Relaxed structures from a DFT study of Bi on Ga's site in Ga2O3 (C2/m)

They can include metastable forms and reference structures, such as a clean host or a free molecule. Learned potentials proposed many of the starting structures, and made any amorphous part.

A periodic cell (BiGa67O102, charge +2), relaxed in r2SCAN:
170
Lattice="-3.3555 -4.5596 -11.2827 -1.3864 -12.1589 5.6413 -10.8701 6.0794 -5.6413" pbc="T T T"
Ga -13.528 1.519 -15.254
O -13.043 -4.563 -13.488
O -13.067 -1.515 -13.487
O -13.035 1.533 -13.487
Ga -10.176 -3.051 -12.944
Ga -10.175 -0.023 -12.946
O -9.185 -4.572 -12.653
O -9.178 -1.534 -12.657
Ga -13.412 -6.076 -12.331
Ga -13.385 -3.043 -12.335
Ga -13.382 0.01 -12.332
O -11.511 -6.088 -11.632
O -5.392 -4.567 -11.637
O -11.512 -3.038 -11.641
O -11.508 0.004 -11.641
O -7.44 -6.086 -10.952
O -13.586 -7.6 -10.923
O -13.57 -4.562 -10.932
O -7.444 -3.05 -10.93
O -13.562 -1.516 -10.933
Ga -11.695 -4.541 -10.252
Ga -11.699 -10.657 -10.248
Ga -11.707 -7.596 -10.247
Ga -5.554 -6.08 -10.244
Ga -5.56 -3.053 -10.231
Ga -11.683 -1.513 -10.233
Ga -11.696 1.518 -10.227
O -3.652 -6.082 -9.898
O -9.787 -4.532 -9.909
O -9.776 -1.508 -9.908
O -9.778 1.518 -9.92
O -9.781 -7.6 -9.828
Ga -8.81 -9.15 -9.733
Ga -8.811 -6.05 -9.736
Ga -8.778 -3.018 -9.631
Ga -8.786 0.003 -9.609
O -12.039 -12.163 -9.074
O -12.054 -9.129 -9.102
O -5.942 -7.6 -9.073
O -12.058 -6.066 -9.101
O -5.931 -4.573 -9.074
O -12.044 -3.033 -9.077
O -5.923 -1.532 -9.075
O -12.043 0.004 -9.075
O -12.019 3.045 -9.075
O -8.309 -12.203 -7.858
O -8.309 -9.224 -7.916
O -8.313 -5.972 -7.916
O -8.311 -2.994 -7.855
O -8.304 0.026 -7.845
Ga -5.32 -7.597 -7.358
Ga -5.444 -13.678 -7.303
Ga -5.444 -10.644 -7.306
Ga -11.678 -9.193 -7.332
Ga -11.682 -6.005 -7.331
Ga -5.452 -4.557 -7.306
Ga -11.579 -3.015 -7.304
Ga -5.459 -1.522 -7.302
Ga -11.572 0.012 -7.302
Ga -11.571 3.046 -7.295
O -10.72 -7.598 -7.062
O -4.454 -12.157 -7.012
O -10.574 -10.637 -7.026
O -4.429 -9.138 -7.009
O -4.427 -6.055 -7.01
O -10.584 -4.557 -7.025
O -4.465 -3.041 -7.01
O -10.575 -1.506 -7.016
O -10.573 1.529 -7.018
O -10.57 4.565 -7.029
Ga -8.658 -13.727 -6.694
Ga -8.676 -10.767 -6.674
Bi -8.69 -7.598 -6.704
Ga -8.687 -4.43 -6.672
Ga -2.561 -3.037 -6.684
Ga -8.672 -1.471 -6.686
Ga -8.669 1.532 -6.671
O -6.78 -13.681 -5.995
O -6.796 -10.619 -5.999
O -12.925 -9.121 -5.986
O -6.7 -7.596 -6.023
O -12.93 -6.072 -5.985
O -6.802 -4.579 -5.999
O -6.789 -1.52 -5.993
O -6.784 1.523 -5.988
O -8.834 -12.169 -5.277
O -2.7 -4.554 -5.287
O -8.844 -3.026 -5.275
O -2.716 -1.521 -5.282
O -8.839 0.01 -5.28
O -8.832 3.046 -5.281
O -8.846 -9.15 -5.248
O -8.851 -6.043 -5.248
Ga -6.937 -12.188 -4.581
Ga -13.094 -7.594 -4.588
Ga -6.945 -3.014 -4.588
Ga -6.953 0.009 -4.584
Ga -6.945 3.035 -4.586
Ga -6.877 -9.173 -4.527
Ga -6.882 -6.031 -4.531
O -5.042 -15.205 -4.259
O -5.035 -12.16 -4.262
O -5 -9.128 -4.267
O -11.149 -7.591 -4.316
O -5.006 -6.083 -4.269
O -11.171 -4.54 -4.277
O -5.044 -3.049 -4.262
O -11.171 -1.507 -4.262
O -5.047 -0.005 -4.266
O -11.169 1.528 -4.255
Ga -4.05 -13.686 -3.972
Ga -4.014 -10.658 -3.973
Ga -4.005 -7.604 -3.978
Ga -4.024 -4.553 -3.984
Ga -10.184 -3.02 -3.962
Ga -4.056 -1.523 -3.986
Ga -10.174 0.008 -3.972
Ga -10.162 3.042 -3.98
Ga -10.23 -9.122 -3.918
Ga -10.235 -6.057 -3.916
O -7.273 -7.6 -3.468
O -7.304 -10.659 -3.424
O -7.306 -4.541 -3.428
O -7.308 -1.516 -3.433
O -7.306 1.521 -3.428
O -3.569 -13.679 -2.2
O -3.557 -10.651 -2.199
O -9.686 -9.106 -2.19
O -3.562 -7.606 -2.206
O -9.686 -6.073 -2.189
O -3.559 -4.564 -2.216
O -9.699 -3.038 -2.198
O -3.561 -1.53 -2.222
O -3.558 1.497 -2.217
Ga -6.832 -7.598 -1.665
Ga -6.833 -4.551 -1.654
Ga -6.834 -1.522 -1.667
Ga -6.836 -10.643 -1.642
O -5.848 -12.165 -1.375
O -5.838 -9.12 -1.4
O -5.837 -6.076 -1.395
O -11.964 -4.558 -1.379
O -5.837 -3.038 -1.345
Ga -3.917 -6.088 -1.067
Ga -3.911 -3.045 -1.078
Ga -3.915 -0.014 -1.069
Ga -3.95 -12.162 -1.039
Ga -3.926 -9.124 -1.05
Ga -10.058 -7.592 -1.022
Ga -10.062 -4.549 -1.031
O -2.039 -9.118 -0.356
O -8.164 -7.597 -0.361
O -2.037 -6.074 -0.357
O -2.036 -3.039 -0.353
O -8.16 -4.554 -0.347
O -4.094 -7.597 0.347
O -4.088 -4.56 0.329
O -4.103 -10.637 0.355
O -10.227 -6.082 0.359
Ga -2.209 -7.593 1.048
Ga -2.199 -4.564 1.037
Ga -2.224 -10.624 1.055
O -6.425 -9.131 1.368
O -6.431 -6.108 1.366
Ga -5.423 -7.624 1.648
Ga -5.436 -10.65 1.658
O -2.537 -12.155 2.206
O -2.565 -9.11 2.208
O -2.574 -6.07 2.208
Ga -2.09 -12.155 3.986

A periodic cell (BiGa67O102), relaxed in r2SCAN:
170
Lattice="-3.3555 -4.5596 -11.2827 -1.3864 -12.1589 5.6413 -10.8701 6.0794 -5.6413" pbc="T T T"
Ga -13.519 1.518 -15.254
O -13.04 -4.57 -13.496
O -13.067 -1.518 -13.489
O -13.033 1.534 -13.484
Ga -10.189 -3.058 -12.948
Ga -10.187 -0.022 -12.948
O -9.184 -4.571 -12.672
O -9.2 -1.542 -12.653
Ga -13.407 -6.086 -12.337
Ga -13.404 -3.047 -12.342
Ga -13.398 0.008 -12.329
O -11.533 -3.035 -11.654
O -11.508 -6.095 -11.648
O -5.383 -4.561 -11.642
O -11.526 -0.006 -11.642
O -7.432 -6.078 -10.955
O -13.57 -7.603 -10.935
O -13.581 -4.558 -10.944
O -7.448 -3.055 -10.917
O -13.586 -1.518 -10.933
Ga -11.71 -10.67 -10.261
Ga -11.709 -4.534 -10.266
Ga -11.682 -7.601 -10.238
Ga -5.55 -6.078 -10.223
Ga -5.535 -3.038 -10.241
Ga -11.701 -1.509 -10.24
Ga -11.71 1.523 -10.221
O -9.812 -4.512 -9.97
O -3.64 -6.083 -9.906
O -9.794 -1.505 -9.913
O -9.802 1.514 -9.907
O -9.746 -7.6 -9.775
Ga -8.793 -9.195 -9.706
Ga -8.794 -6.006 -9.711
Ga -8.793 -3.018 -9.62
Ga -8.794 0.006 -9.621
O -12.062 -12.177 -9.077
O -12.087 -9.152 -9.135
O -12.089 -6.048 -9.136
O -5.854 -4.545 -9.093
O -12.061 -3.025 -9.084
O -5.902 -1.524 -9.078
O -12.064 0.005 -9.078
O -12.036 3.053 -9.065
O -5.921 -7.598 -9.047
O -8.179 -9.456 -8.006
O -8.18 -5.745 -8.01
O -8.331 -2.952 -7.851
O -8.316 0.032 -7.852
O -8.333 -12.247 -7.843
Ga -5.44 -13.682 -7.302
Ga -5.449 -10.654 -7.308
Ga -11.738 -9.193 -7.346
Ga -5.357 -7.598 -7.29
Ga -11.739 -6.007 -7.347
Ga -5.455 -4.55 -7.31
Ga -11.582 -3.02 -7.312
Ga -5.454 -1.514 -7.305
Ga -11.584 0.013 -7.309
Ga -11.574 3.045 -7.293
O -10.931 -7.6 -7.072
O -4.443 -12.168 -7.021
O -10.608 -10.634 -7.04
O -4.429 -9.148 -7.026
O -4.426 -6.049 -7.026
O -10.61 -4.565 -7.045
O -4.457 -3.03 -7.015
O -10.591 -1.503 -7.023
O -10.584 1.525 -7.017
O -10.575 4.56 -7.022
Bi -8.721 -7.601 -6.864
Ga -8.673 -13.731 -6.671
Ga -8.673 -10.752 -6.676
Ga -8.677 -4.448 -6.683
Ga -2.571 -3.038 -6.667
Ga -8.681 -1.467 -6.684
Ga -8.674 1.534 -6.684
O -6.769 -13.698 -5.992
O -6.757 -10.686 -5.984
O -12.963 -9.154 -5.961
O -12.963 -6.037 -5.961
O -6.762 -4.519 -5.99
O -6.781 -1.499 -5.997
O -6.781 1.522 -5.993
O -6.611 -7.603 -5.908
O -8.838 -12.202 -5.278
O -2.724 -4.565 -5.28
O -8.84 -2.999 -5.289
O -2.713 -1.515 -5.274
O -8.842 0.013 -5.285
O -8.837 3.036 -5.286
O -8.807 -9.295 -5.21
O -8.809 -5.904 -5.212
Ga -6.92 -12.172 -4.588
Ga -6.916 -9.147 -4.56
Ga -13.065 -7.595 -4.589
Ga -6.924 -6.057 -4.563
Ga -6.934 -3.027 -4.602
Ga -6.948 0.002 -4.595
Ga -6.955 3.03 -4.593
O -5.01 -15.195 -4.264
O -5.009 -12.174 -4.252
O -11.128 -7.595 -4.297
O -11.183 -4.544 -4.266
O -5.031 -3.029 -4.253
O -11.159 -1.522 -4.277
O -5.042 0 -4.259
O -11.161 1.525 -4.265
O -5.013 -9.139 -4.234
O -5.025 -6.073 -4.236
Ga -4.012 -13.686 -3.964
Ga -4.019 -10.655 -3.967
Ga -10.179 -9.141 -3.964
Ga -4.039 -7.603 -3.979
Ga -10.179 -6.05 -3.962
Ga -4.044 -4.552 -3.973
Ga -10.173 -3.037 -3.98
Ga -4.041 -1.512 -3.974
Ga -10.179 0 -3.978
Ga -10.162 3.039 -3.98
O -7.259 -10.666 -3.414
O -7.316 -7.601 -3.432
O -7.263 -4.53 -3.422
O -7.299 -1.52 -3.441
O -7.311 1.512 -3.435
O -3.55 -13.678 -2.185
O -3.556 -10.649 -2.189
O -9.708 -9.115 -2.199
O -3.569 -7.603 -2.204
O -9.699 -6.072 -2.198
O -3.557 -4.554 -2.209
O -9.694 -3.044 -2.212
O -3.555 -1.527 -2.211
O -3.566 1.495 -2.204
Ga -6.832 -7.594 -1.661
Ga -6.816 -4.551 -1.656
Ga -6.828 -1.526 -1.676
Ga -6.824 -10.637 -1.642
O -5.84 -12.162 -1.359
O -5.837 -9.112 -1.37
O -5.829 -6.077 -1.384
O -11.959 -4.56 -1.379
O -5.83 -3.033 -1.324
Ga -10.059 -7.596 -1.052
Ga -3.915 -6.083 -1.06
Ga -3.907 -3.041 -1.059
Ga -3.912 -0.015 -1.055
Ga -3.953 -12.158 -1.02
Ga -3.929 -9.116 -1.041
Ga -10.051 -4.553 -1.044
O -2.043 -9.109 -0.357
O -8.176 -7.609 -0.367
O -2.04 -6.075 -0.363
O -8.151 -4.549 -0.358
O -2.03 -3.037 -0.338
O -10.231 -6.092 0.345
O -4.081 -4.559 0.328
O -4.116 -10.618 0.371
O -4.096 -7.592 0.364
Ga -2.199 -7.603 1.04
Ga -2.225 -10.63 1.063
Ga -2.202 -4.561 1.059
O -6.457 -6.129 1.319
O -6.439 -9.129 1.377
Ga -5.444 -10.639 1.673
Ga -5.432 -7.62 1.667
O -2.548 -12.163 2.214
O -2.564 -9.114 2.211
O -2.505 -6.093 2.192
Ga -2.082 -12.157 3.984
